Relaxed structures: P6222 NbSi2(0001) on R-3m GeSb2Te4(0001)

3 cells of NbSi2(0001) on 4 of GeSb2Te4(0001), with [01-10] along [1-210]; the film is strained by +2.8% and +2.8% in the plane and −1.0% along its normal. The learned potential PET-MAD placed the film on the substrate, for up to three pairs of terminations. DFT then relaxed up to 6 Å on each side of the interface, with the rest of the substrate held and the rest of the film rigid, and the same atoms of each slab alone.

The interface (8 Ge, 18 Nb, 16 Sb, 36 Si and 32 Te atoms), relaxed in r2SCAN+rVV10:
110
Lattice="8.5197 0 0 -4.2598 7.3783 0 0 0 51.2" pbc="T T F"
Te 0.002 2.46 6.641
Te 4.262 2.46 6.641
Te -2.128 6.149 6.641
Te 2.132 6.149 6.641
Sb 2.136 1.232 8.34
Sb 6.395 1.232 8.34
Sb 0.006 4.921 8.34
Sb 4.265 4.921 8.34
Te 0.001 0.002 10.35
Te 4.261 0.002 10.35
Te -2.129 3.692 10.35
Te 2.131 3.692 10.35
Ge 0 2.459 12.007
Ge 4.26 2.459 12.007
Ge -2.13 6.149 12.007
Ge 2.13 6.149 12.007
Te 2.13 1.23 13.695
Te 6.39 1.23 13.695
Te 0 4.919 13.695
Te 4.26 4.919 13.695
Sb 0 0 15.704
Sb 4.26 0 15.704
Sb -2.13 3.689 15.704
Sb 2.13 3.689 15.704
Te 0 2.459 17.404
Te 4.26 2.459 17.404
Te -2.13 6.149 17.404
Te 2.13 6.149 17.404
Te 2.13 1.23 20.359
Te 6.39 1.23 20.359
Te 0 4.919 20.359
Te 4.26 4.919 20.359
Sb 0 0 22.059
Sb 4.26 0 22.059
Sb -2.13 3.689 22.059
Sb 2.13 3.689 22.059
Te 0 2.459 24.068
Te 4.26 2.459 24.068
Te -2.13 6.149 24.068
Te 2.13 6.149 24.068
Ge 2.13 1.23 25.757
Ge 6.39 1.23 25.757
Ge 0 4.919 25.757
Ge 4.26 4.919 25.757
Te 0.019 0.077 27.377
Te 6.392 3.61 27.443
Te 2.181 3.706 27.408
Te -0.007 7.318 27.394
Sb 4.27 2.139 29.223
Sb 2.607 6.149 29.343
Sb 0.005 2.901 29.705
Sb -3.021 5.921 29.728
Te 1.889 1.007 31.062
Te 6.569 1.374 31.08
Te 0.335 5.747 31.66
Te 4.085 3.923 31.839
Si 4.878 0.112 33.785
Nb 6.251 2.478 33.824
Si -0.851 4.765 33.802
Si 3.462 7.36 33.836
Nb 2.004 0.105 33.854
Si 3.447 2.344 33.913
Si 0.627 2.57 33.86
Nb 2.099 4.916 33.85
Si 4.992 5.16 33.935
Si 5.676 1.207 35.989
Nb -0.07 1.261 36.038
Si 2.68 1.285 36.036
Si -1.562 3.724 36.009
Si 1.408 3.662 35.985
Nb 4.212 3.711 36.008
Nb -0.092 6.168 35.965
Si 2.704 6.232 35.975
Si -2.823 6.18 36.052
Si 6.97 1.176 38.18
Si 1.396 1.345 38.19
Nb 4.191 1.265 38.172
Nb -0.068 3.716 38.168
Si 2.727 3.65 38.168
Si 5.66 3.8 38.176
Si -1.517 6.095 38.179
Si 1.384 6.245 38.156
Nb 4.182 6.183 38.171
Nb 2.059 0.029 40.348
Si 4.963 0.031 40.344
Si 7.677 0.03 40.347
Si 0.703 2.49 40.344
Si 3.417 2.49 40.347
Nb 6.319 2.489 40.348
Si -0.843 4.949 40.347
Nb 2.059 4.948 40.348
Si 4.963 4.949 40.344
Si 5.641 1.201 42.498
Nb -0.072 1.262 42.506
Si 2.74 1.321 42.499
Si 1.381 3.661 42.498
Nb 4.188 3.722 42.506
Si -1.519 3.781 42.499
Si -2.878 6.12 42.498
Nb -0.072 6.181 42.506
Si 2.74 6.24 42.499
Si 1.448 1.235 44.649
Nb 4.194 1.266 44.571
Nb -0.066 3.725 44.571
Si 5.708 3.695 44.649
Si 1.448 6.154 44.649
Nb 4.194 6.184 44.571
Si 6.932 1.305 44.656
Si 2.672 3.764 44.656
Si -1.587 6.223 44.656

The strained slab of P6222 NbSi2(0001) alone (18 Nb and 36 Si atoms), relaxed in r2SCAN+rVV10:
54
Lattice="8.5197 0 0 -4.2598 7.3783 0 0 0 24" pbc="T T F"
Si 4.903 0.039 6.562
Si 3.499 2.398 6.565
Nb 6.332 2.448 6.61
Si 0.643 2.498 6.562
Si -0.761 4.858 6.565
Nb 2.073 4.907 6.61
Si 4.903 4.957 6.562
Si 3.499 7.317 6.565
Nb -2.187 7.367 6.61
Si 5.692 1.155 8.713
Si 2.706 1.284 8.714
Si 1.432 3.615 8.713
Si -1.554 3.744 8.714
Si -2.828 6.074 8.713
Si 2.706 6.203 8.714
Nb -0.062 1.22 8.765
Nb 4.198 3.68 8.765
Nb -0.062 6.139 8.765
Nb 4.199 1.219 10.899
Si 6.985 1.15 10.908
Si 1.413 1.287 10.908
Si 2.725 3.61 10.908
Nb -0.061 3.679 10.899
Si 5.673 3.747 10.908
Si -1.535 6.069 10.908
Nb 4.199 6.138 10.899
Si 1.413 6.206 10.908
Si 0.713 2.45 13.077
Si 3.427 2.45 13.08
Nb 6.329 2.448 13.081
Si -0.833 4.909 13.08
Nb 2.069 4.908 13.081
Si 4.973 4.909 13.077
Nb -2.191 7.367 13.081
Si 0.713 7.368 13.077
Si 3.427 7.368 13.08
Nb -0.062 1.222 15.239
Si 5.651 1.161 15.23
Si 2.75 1.281 15.232
Si 1.391 3.62 15.23
Si -1.51 3.74 15.232
Nb 4.197 3.681 15.239
Si -2.869 6.08 15.23
Nb -0.062 6.141 15.239
Si 2.75 6.2 15.232
Nb 4.204 1.225 17.304
Nb -0.056 3.685 17.304
Nb 4.204 6.144 17.304
Si 1.458 1.195 17.382
Si 6.942 1.264 17.389
Si 2.682 3.724 17.389
Si 5.718 3.654 17.382
Si 1.458 6.114 17.382
Si -1.578 6.183 17.389
